Relaxed crystal structures

LiBeP (P4/nmm), relaxed in LAK:
{"group": "P4/nmm", "origin": 2, "cell": {"a": 3.621, "c": 5.999}, "sites": [["Be", "2a", 0.75, 0.25, 0], ["Li", "2c", 0.25, 0.25, 0.6464], ["P", "2c", 0.25, 0.25, 0.2164]]}

LiMgP (F-43m), relaxed in LAK:
{"group": "F-43m", "cell": {"a": 5.981}, "sites": [["P", "4a", 0, 0, 0], ["Mg", "4c", 0.25, 0.25, 0.25], ["Li", "4d", 0.75, 0.75, 0.75]]}

Li3P (Fm-3m), relaxed in LAK:
{"group": "Fm-3m", "cell": {"a": 5.946}, "sites": [["P", "4a", 0, 0, 0], ["Li", "4b", 0.5, 0.5, 0.5], ["Li", "8c", 0.25, 0.25, 0.25]]}

Li3P (R-3m), relaxed in LAK:
{"group": "R-3m", "cell": {"a": 4.216, "c": 32.318}, "sites": [["P", "3a", 0, 0, 0], ["P", "6c", 0, 0, 0.2207], ["Li", "6c", 0, 0, 0.0713], ["Li", "6c", 0, 0, 0.1428], ["Li", "6c", 0, 0, 0.3143], ["Li", "6c", 0, 0, 0.4157], ["Li", "3b", 0, 0, 0.5]]}

Li3P (R3m), relaxed in LAK:
{"group": "R3m", "cell": {"a": 4.202, "c": 34.051}, "sites": [["Li", "3a", 0, 0, 0], ["Li", "3a", 0, 0, 0.073], ["Li", "3a", 0, 0, 0.2224], ["Li", "3a", 0, 0, 0.2958], ["Li", "3a", 0, 0, 0.4763], ["Li", "3a", 0, 0, 0.592], ["Li", "3a", 0, 0, 0.6977], ["Li", "3a", 0, 0, 0.7809], ["Li", "3a", 0, 0, 0.8521], ["P", "3a", 0, 0, 0.1481], ["P", "3a", 0, 0, 0.3706], ["P", "3a", 0, 0, 0.926]]}

Li4MgP2 (R3m), relaxed in LAK:
{"group": "R3m", "cell": {"a": 4.197, "c": 20.777}, "sites": [["P", "3a", 0, 0, 0], ["P", "3a", 0, 0, 0.4938], ["Li", "3a", 0, 0, 0.1223], ["Li", "3a", 0, 0, 0.3584], ["Li", "3a", 0, 0, 0.6183], ["Li", "3a", 0, 0, 0.7364], ["Mg", "3a", 0, 0, 0.8772]]}

Li4ZnP2 (R3m), relaxed in LAK:
{"group": "R3m", "cell": {"a": 4.151, "c": 20.139}, "sites": [["P", "3a", 0, 0, 0], ["P", "3a", 0, 0, 0.495], ["Li", "3a", 0, 0, 0.1283], ["Li", "3a", 0, 0, 0.3597], ["Li", "3a", 0, 0, 0.6175], ["Li", "3a", 0, 0, 0.7391], ["Zn", "3a", 0, 0, 0.8796]]}

Li4BeP2 (P-4m2), relaxed in LAK:
{"group": "P-4m2", "cell": {"a": 3.881, "c": 5.911}, "sites": [["Be", "1a", 0, 0, 0], ["P", "2g", 0, 0.5, 0.227], ["Li", "2g", 0, 0.5, 0.8027], ["Li", "1c", 0.5, 0.5, 0.5], ["Li", "1d", 0, 0, 0.5]]}

NaLi5P2 (P4/mmm), relaxed in LAK:
{"group": "P4/mmm", "cell": {"a": 4.289, "c": 6.048}, "sites": [["Na", "1a", 0, 0, 0], ["P", "1c", 0.5, 0.5, 0], ["P", "1b", 0, 0, 0.5], ["Li", "1d", 0.5, 0.5, 0.5], ["Li", "4i", 0, 0.5, 0.255]]}

Li6AlP3 (Cm), relaxed in LAK:
{"group": "Cm", "cell": {"a": 13.747, "b": 4.079, "c": 5.952, "beta": 116.25}, "sites": [["P", "2a", 0, 0, 0.03], ["Al", "2a", 0.5125, 0, 0.2918], ["P", "2a", 0.6779, 0, 0.6649], ["P", "2a", 0.3504, 0, 0.3425], ["Li", "2a", 0.516, 0, 0.7638], ["Li", "2a", 0.8447, 0, 0.5675], ["Li", "2a", 0.1642, 0, 0.922], ["Li", "2a", 0.8322, 0, 0.1129], ["Li", "2a", 0.1755, 0, 0.4028], ["Li", "2a", 0.3277, 0, 0.8337]]}

Li6AlP3 (I-4m2), relaxed in LAK:
{"group": "I-4m2", "cell": {"a": 4.049, "c": 18.081}, "sites": [["P", "2a", 0, 0, 0], ["Li", "2b", 0, 0, 0.5], ["P", "4e", 0, 0, 0.3259], ["Al", "2c", 0, 0.5, 0.25], ["Li", "2d", 0, 0.5, 0.75], ["Li", "4f", 0, 0.5, 0.0859], ["Li", "4f", 0, 0.5, 0.5917]]}

Li6AlP3 (Imm2), relaxed in LAK:
{"group": "Imm2", "cell": {"a": 4.089, "b": 12.444, "c": 5.949}, "sites": [["P", "2a", 0, 0, 0], ["Al", "2b", 0.5, 0, 0.2303], ["P", "4d", 0.5, 0.1507, 0.4742], ["Li", "2b", 0.5, 0, 0.7544], ["Li", "4d", 0.5, 0.3239, 0.242], ["Li", "4d", 0.5, 0.3241, 0.7248], ["Li", "2a", 0, 0, 0.5139]]}

Li4MgP2 (Pmm2), relaxed in LAK:
{"group": "Pmm2", "cell": {"a": 4.238, "b": 4.151, "c": 6.097}, "sites": [["Mg", "1a", 0, 0, 0], ["Li", "1d", 0.5, 0.5, 0.0014], ["Li", "1a", 0, 0, 0.5433], ["Li", "1d", 0.5, 0.5, 0.5538], ["P", "1b", 0, 0.5, 0.268], ["P", "1c", 0.5, 0, 0.7687], ["Li", "1c", 0.5, 0, 0.308]]}
